Relaxed crystal structures

CoGa2S4 (I-4), relaxed in HSE06:
{"group": "I-4", "cell": {"a": 5.335, "c": 10.414}, "sites": [["Co", "2a", 0, 0, 0], ["Ga", "2b", 0, 0, 0.5], ["Ga", "2c", 0, 0.5, 0.25], ["S", "8g", 0.251, 0.2554, 0.8715]]}

Ga4SiS4 (I-4), relaxed in HSE06:
{"group": "I-4", "cell": {"a": 8.552, "c": 5.483}, "sites": [["Si", "2a", 0, 0, 0], ["Ga", "8g", 0.106, 0.1947, 0.2582], ["S", "8g", 0.1968, 0.3992, 1.0153]]}

GaNb3S6 (P6322), relaxed in HSE06:
{"group": "P6_322", "cell": {"a": 5.781, "c": 12.192}, "sites": [["Ga", "2c", "1/3", "2/3", 0.25], ["Nb", "2a", 0, 0, 0], ["Nb", "4f", "1/3", "2/3", 0.9984], ["S", "12i", 0.3327, 0.0042, 0.3721]]}

GaNb3S6 (Cm), relaxed in HSE06:
{"group": "Cm", "cell": {"a": 5.756, "b": 9.99, "c": 6.964, "beta": 106.15}, "sites": [["Nb", "2a", 0.667, 0, 0], ["Nb", "4b", 0.6798, 0.3297, 0.001], ["S", "2a", 0.0842, 0, 0.225], ["S", "4b", 0.0869, 0.3341, 0.2331], ["Ga", "2a", 0.1906, 0, 0.5633], ["S", "2a", 0.936, 0, 0.7673], ["S", "4b", 0.4238, 0.1659, 0.7591]]}

Pt2GaAsS2 (P21), relaxed in HSE06:
{"group": "P2_1", "cell": {"a": 5.926, "b": 5.851, "c": 5.875, "beta": 92.04}, "sites": [["Pt", "2a", 0.2513, 0, 0.9988], ["Pt", "2a", 0.7448, 0.0048, 0.5019], ["Ga", "2a", 0.8695, 0.615, 0.6069], ["As", "2a", 0.1329, 0.6145, 0.1186], ["S", "2a", 0.6292, 0.388, 0.3872], ["S", "2a", 0.3545, 0.3905, 0.8839]]}

Pt2GaSbS2 (P21), relaxed in HSE06:
{"group": "P2_1", "cell": {"a": 6.038, "b": 5.981, "c": 6.022, "beta": 90.55}, "sites": [["Pt", "2a", 0.2651, 0.005, 1.0001], ["Pt", "2a", 0.7434, -0.0029, 0.4886], ["Ga", "2a", 0.8639, 0.6123, 0.6046], ["Sb", "2a", 0.1284, 0.6167, 0.1272], ["S", "2a", 0.6305, 0.384, 0.3877], ["S", "2a", 0.3649, 0.3849, 0.8814]]}

PtGaS (P21/c), relaxed in HSE06:
{"group": "P2_1/c", "cell": {"a": 6.027, "b": 6.074, "c": 6.081, "beta": 111.32}, "sites": [["Pt", "4e", 0.2828, 0.0044, 0.2982], ["Ga", "4e", 0.1486, 0.6339, 0.3743], ["S", "4e", 0.3396, 0.3794, 0.1886]]}

PtGaIrSiS2 (P21), relaxed in HSE06:
{"group": "P2_1", "cell": {"a": 5.94, "b": 5.96, "c": 6.104, "beta": 113.74}, "sites": [["Pt", "2a", 0.2389, 0.005, 0.9405], ["Ir", "2a", 0.7697, 1.0051, 0.5276], ["Ga", "2a", 0.1784, 0.6345, 0.0728], ["Si", "2a", 0.8497, 0.3708, 0.4456], ["S", "2a", 0.3469, 0.3914, 0.8745], ["S", "2a", 0.6714, 0.6168, 0.6102]]}

PtGaSnIrS2 (P21), relaxed in HSE06:
{"group": "P2_1", "cell": {"a": 6.123, "b": 6.184, "c": 6.314, "beta": 115.5}, "sites": [["Pt", "2a", 0.2382, 0.005, 0.9646], ["Ir", "2a", 0.7473, 0.9881, 0.5458], ["Ga", "2a", 0.1832, 0.6305, 0.0705], ["Sn", "2a", 0.8454, 0.3605, 0.4455], ["S", "2a", 0.3412, 0.3858, 0.867], ["S", "2a", 0.6602, 0.6239, 0.626]]}

PtGaIrTeS2 (P21), relaxed in HSE06:
{"group": "P2_1", "cell": {"a": 5.973, "b": 5.955, "c": 5.984, "beta": 90.73}, "sites": [["Ir", "2a", 0.2677, 0.005, 0.9967], ["Pt", "2a", 0.7419, 0.9999, 0.4843], ["Ga", "2a", 0.8563, 0.6137, 0.6147], ["Te", "2a", 0.1267, 0.6219, 0.1297], ["S", "2a", 0.633, 0.3882, 0.3806], ["S", "2a", 0.3682, 0.3813, 0.886]]}

GaRh3S6 (P21), relaxed in HSE06:
{"group": "P2_1", "cell": {"a": 6.187, "b": 8.549, "c": 6.026, "beta": 90.38}, "sites": [["Ga", "2a", 0.0294, 0.106, 0.0029], ["Rh", "2a", 0.465, 0.8773, -0.0006], ["Rh", "2a", 0.9683, 0.8789, 0.4977], ["Rh", "2a", 0.535, 0.0829, 0.4978], ["S", "2a", 0.4014, 0.1333, 0.1386], ["S", "2a", 0.1109, 0.84, 0.1438], ["S", "2a", 0.6088, 0.83, 0.3564], ["S", "2a", 0.8903, 0.1358, 0.3703], ["S", "2a", 0.2528, -0.0175, 0.6987], ["S", "2a", 0.7458, -0.0209, 0.7907]]}
